Relaxed surfaces of HgCaO2 (R-3m)

Miller indices refer to the conventional cell with roughly a = 3.6 Å, c = 18.6 Å. A slab's termination, or an adsorbate's site, needn't be the most stable one. Unless it was free, the lattice is the bulk crystal's, which may come from another functional.

A (01-12) slab (5 Ca, 5 Hg and 10 O atoms), relaxed in r2SCAN:
20
Lattice="3.5748 0 0 0 6.5657 0 0 0 28.0119" pbc="T T F"
O 0 2.81 7.72
Ca 1.787 1.514 8.247
Hg 0 4.704 8.174
O 0 0.046 8.673
O 1.787 1.777 10.527
Ca 0 0.366 11.068
Hg 1.787 3.654 11.103
O 1.787 5.53 11.678
O 0 0.803 13.397
Hg 0 2.673 14.006
Ca 1.787 5.956 14.006
O 0 4.543 14.615
O 1.787 6.381 16.334
Hg 1.787 1.692 16.909
Ca 0 4.98 16.944
O 1.787 3.569 17.485
O 0 5.3 19.339
Hg 0 0.642 19.838
Ca 1.787 3.832 19.765
O 0 2.536 20.292
